Relaxed structures from a DFT study of CH3NC adsorbed on Si-terminated C49-TiSi2(021) (axes a < c < b)

They can include metastable forms and reference structures, such as a clean host or a free molecule. Learned potentials proposed many of the starting structures, and made any amorphous part.

A slab (C2H3NSi60Ti30), relaxed in rev-vdW-DF2 with the first 50 atoms held:
96
Lattice="11.7086 0 0 -1.6479 11.592 0 0 0 25" pbc="T T F"
Si 1.822 2.099 6
Si 10.859 4.418 6
Si 8.188 6.736 6
Si 5.517 9.055 6
Si 2.845 11.373 6
Si 8.806 2.053 6.371
Si 6.135 4.371 6.371
Si 3.464 6.689 6.371
Si 0.793 9.008 6.371
Si 9.83 11.326 6.371
Ti 7.108 0.096 7.026
Ti 4.437 2.414 7.026
Ti 1.766 4.732 7.026
Ti -0.906 7.051 7.026
Ti 8.132 9.369 7.026
Ti 11.299 2.226 7.299
Ti 8.627 4.544 7.299
Ti 5.956 6.863 7.299
Ti 3.285 9.181 7.299
Ti 0.614 11.499 7.299
Si 9.6 0.269 7.954
Si 6.929 2.587 7.954
Si 4.258 4.906 7.954
Si 1.586 7.224 7.954
Si -1.085 9.543 7.954
Si 4.876 0.222 8.325
Si 2.205 2.541 8.325
Si -0.466 4.859 8.325
Si 8.571 7.177 8.325
Si 5.9 9.496 8.325
Si 0.732 0.844 9.162
Si 9.77 3.162 9.162
Si 7.098 5.481 9.162
Si 4.427 7.799 9.162
Si 1.756 10.117 9.162
Si 7.717 0.797 9.533
Si 5.045 3.115 9.533
Si 2.374 5.434 9.533
Si -0.297 7.752 9.533
Si 8.74 10.07 9.533
Ti 3.347 1.158 10.188
Ti 0.676 3.477 10.188
Ti 9.713 5.795 10.188
Ti 7.042 8.114 10.188
Ti 4.371 10.432 10.188
Ti 10.209 0.97 10.46
Ti 7.538 3.289 10.46
Ti 4.866 5.607 10.46
Ti 2.195 7.926 10.46
Ti -0.476 10.244 10.46
Si 5.835 1.343 11.086
Si 3.173 3.651 11.14
Si 0.499 5.972 11.137
Si 9.536 8.29 11.138
Si 6.892 10.601 11.112
Si 1.131 1.304 11.529
Si 10.189 3.643 11.54
Si 7.522 5.963 11.512
Si 4.84 8.262 11.508
Si 2.14 10.57 11.503
Si 6.049 4.277 12.318
Si 3.366 6.57 12.319
Si 0.683 8.895 12.332
Si 8.748 1.971 12.353
Si 9.699 11.227 12.361
Si 4.965 11.062 12.632
Si 3.943 1.846 12.834
Si 1.25 4.137 12.819
Si 10.289 6.467 12.815
Si 7.616 8.783 12.809
Ti 5.912 6.796 13.325
Ti 3.249 9.111 13.334
Ti 11.233 2.157 13.401
Ti 8.57 4.506 13.375
Ti 0.586 11.464 13.403
Ti 6.509 2.019 13.507
Ti 3.797 4.366 13.614
Ti 1.117 6.688 13.607
Ti 10.141 9.015 13.621
Ti 7.332 11.338 13.633
Si 4.917 0.014 14.275
Si 5.761 9.343 14.3
Si 2.129 2.45 14.373
Si -0.533 4.793 14.378
Si 8.479 7.096 14.363
Si 6.227 4.439 14.633
Si 3.547 6.772 14.635
Si 0.859 9.088 14.655
Si 9.839 11.429 14.682
Si 8.876 2.187 14.827
C 7.602 0.763 14.927
N 6.257 0.831 15.324
C 5.914 1.343 16.665
H 4.86 1.654 16.68
H 6.551 2.208 16.905
H 6.079 0.549 17.411

A slab (C2H3NSi60Ti30), relaxed in rev-vdW-DF2 with the first 50 atoms held:
96
Lattice="11.7086 0 0 -1.6479 11.592 0 0 0 25" pbc="T T F"
Si 1.822 2.099 6
Si 10.859 4.418 6
Si 8.188 6.736 6
Si 5.517 9.055 6
Si 2.845 11.373 6
Si 8.806 2.053 6.371
Si 6.135 4.371 6.371
Si 3.464 6.689 6.371
Si 0.793 9.008 6.371
Si 9.83 11.326 6.371
Ti 7.108 0.096 7.026
Ti 4.437 2.414 7.026
Ti 1.766 4.732 7.026
Ti -0.906 7.051 7.026
Ti 8.132 9.369 7.026
Ti 11.299 2.226 7.299
Ti 8.627 4.544 7.299
Ti 5.956 6.863 7.299
Ti 3.285 9.181 7.299
Ti 0.614 11.499 7.299
Si 9.6 0.269 7.954
Si 6.929 2.587 7.954
Si 4.258 4.906 7.954
Si 1.586 7.224 7.954
Si -1.085 9.543 7.954
Si 4.876 0.222 8.325
Si 2.205 2.541 8.325
Si -0.466 4.859 8.325
Si 8.571 7.177 8.325
Si 5.9 9.496 8.325
Si 0.732 0.844 9.162
Si 9.77 3.162 9.162
Si 7.098 5.481 9.162
Si 4.427 7.799 9.162
Si 1.756 10.117 9.162
Si 7.717 0.797 9.533
Si 5.045 3.115 9.533
Si 2.374 5.434 9.533
Si -0.297 7.752 9.533
Si 8.74 10.07 9.533
Ti 3.347 1.158 10.188
Ti 0.676 3.477 10.188
Ti 9.713 5.795 10.188
Ti 7.042 8.114 10.188
Ti 4.371 10.432 10.188
Ti 10.209 0.97 10.46
Ti 7.538 3.289 10.46
Ti 4.866 5.607 10.46
Ti 2.195 7.926 10.46
Ti -0.476 10.244 10.46
Si 5.833 1.335 11.111
Si 3.17 3.652 11.134
Si 0.512 5.972 11.123
Si 6.871 10.615 11.127
Si 9.527 8.291 11.155
Si 1.146 1.33 11.518
Si 10.185 3.659 11.519
Si 7.479 5.938 11.506
Si 4.857 8.263 11.524
Si 2.181 10.604 11.52
Si 8.726 1.971 12.33
Si 6.011 4.225 12.339
Si 3.392 6.582 12.338
Si 0.714 8.912 12.326
Si 9.736 11.228 12.323
Si 10.364 6.465 12.744
Si 3.924 1.827 12.799
Si 1.256 4.145 12.81
Si 7.624 8.803 12.778
Si 4.942 11.106 12.756
Ti 11.237 2.189 13.348
Ti 3.256 9.123 13.346
Ti 0.572 11.457 13.339
Ti 8.569 4.6 13.402
Ti 5.981 6.808 13.449
Ti 6.473 2.013 13.538
Ti 3.768 4.37 13.603
Ti 1.144 6.695 13.601
Ti 10.192 9.031 13.623
Ti 7.473 11.345 13.606
Si 4.802 0.118 14.341
Si 5.752 9.482 14.316
Si 2.119 2.435 14.352
Si -0.519 4.791 14.363
Si 8.616 7.173 14.438
Si 0.895 9.111 14.643
Si 9.908 11.438 14.634
Si 8.839 2.173 14.658
Si 3.566 6.758 14.663
Si 6.177 4.19 14.811
C 7.345 5.601 14.888
N 7.053 6.91 15.356
C 6.661 7.146 16.746
H 6.368 8.197 16.865
H 5.808 6.493 16.994
H 7.502 6.918 17.421

A slab (C2H3NSi60Ti30), relaxed in rev-vdW-DF2 with the first 50 atoms held:
96
Lattice="11.7086 0 0 -1.6479 11.592 0 0 0 25" pbc="T T F"
Si 1.822 2.099 6
Si 10.859 4.418 6
Si 8.188 6.736 6
Si 5.517 9.055 6
Si 2.845 11.373 6
Si 8.806 2.053 6.371
Si 6.135 4.371 6.371
Si 3.464 6.689 6.371
Si 0.793 9.008 6.371
Si 9.83 11.326 6.371
Ti 7.108 0.096 7.026
Ti 4.437 2.414 7.026
Ti 1.766 4.732 7.026
Ti -0.906 7.051 7.026
Ti 8.132 9.369 7.026
Ti 11.299 2.226 7.299
Ti 8.627 4.544 7.299
Ti 5.956 6.863 7.299
Ti 3.285 9.181 7.299
Ti 0.614 11.499 7.299
Si 9.6 0.269 7.954
Si 6.929 2.587 7.954
Si 4.258 4.906 7.954
Si 1.586 7.224 7.954
Si -1.085 9.543 7.954
Si 4.876 0.222 8.325
Si 2.205 2.541 8.325
Si -0.466 4.859 8.325
Si 8.571 7.177 8.325
Si 5.9 9.496 8.325
Si 0.732 0.844 9.162
Si 9.77 3.162 9.162
Si 7.098 5.481 9.162
Si 4.427 7.799 9.162
Si 1.756 10.117 9.162
Si 7.717 0.797 9.533
Si 5.045 3.115 9.533
Si 2.374 5.434 9.533
Si -0.297 7.752 9.533
Si 8.74 10.07 9.533
Ti 3.347 1.158 10.188
Ti 0.676 3.477 10.188
Ti 9.713 5.795 10.188
Ti 7.042 8.114 10.188
Ti 4.371 10.432 10.188
Ti 10.209 0.97 10.46
Ti 7.538 3.289 10.46
Ti 4.866 5.607 10.46
Ti 2.195 7.926 10.46
Ti -0.476 10.244 10.46
Si 5.842 1.349 11.118
Si 3.161 3.647 11.112
Si 0.499 5.97 11.133
Si 9.545 8.292 11.133
Si 6.865 10.609 11.139
Si 1.163 1.331 11.518
Si 10.191 3.659 11.517
Si 7.5 5.979 11.529
Si 4.817 8.232 11.495
Si 2.175 10.584 11.508
Si 8.718 1.975 12.315
Si 6.042 4.279 12.318
Si 0.713 8.896 12.334
Si 9.766 11.224 12.318
Si 3.365 6.559 12.38
Si 3.921 1.798 12.777
Si 1.246 4.137 12.793
Si 10.286 6.46 12.809
Si 7.665 8.79 12.785
Si 4.95 11.136 12.77
Ti 11.257 2.179 13.328
Ti 8.565 4.504 13.344
Ti 0.588 11.426 13.338
Ti 3.301 9.095 13.385
Ti 3.779 4.284 13.535
Ti 5.842 6.88 13.472
Ti 6.463 2.052 13.609
Ti 1.088 6.677 13.601
Ti 10.179 9.005 13.61
Ti 7.547 11.392 13.578
Si 4.77 0.163 14.343
Si 2.111 2.409 14.333
Si -0.564 4.752 14.35
Si 8.516 7.08 14.369
Si 6.015 9.688 14.479
Si 8.895 2.182 14.627
Si 6.147 4.456 14.633
Si 9.942 11.429 14.633
Si 0.915 9.069 14.655
Si 3.364 6.43 14.808
C 4.736 8.451 14.788
N 4.81 7.271 15.507
C 5.452 7.158 16.819
H 6.47 7.577 16.768
H 5.511 6.097 17.1
H 4.866 7.709 17.572
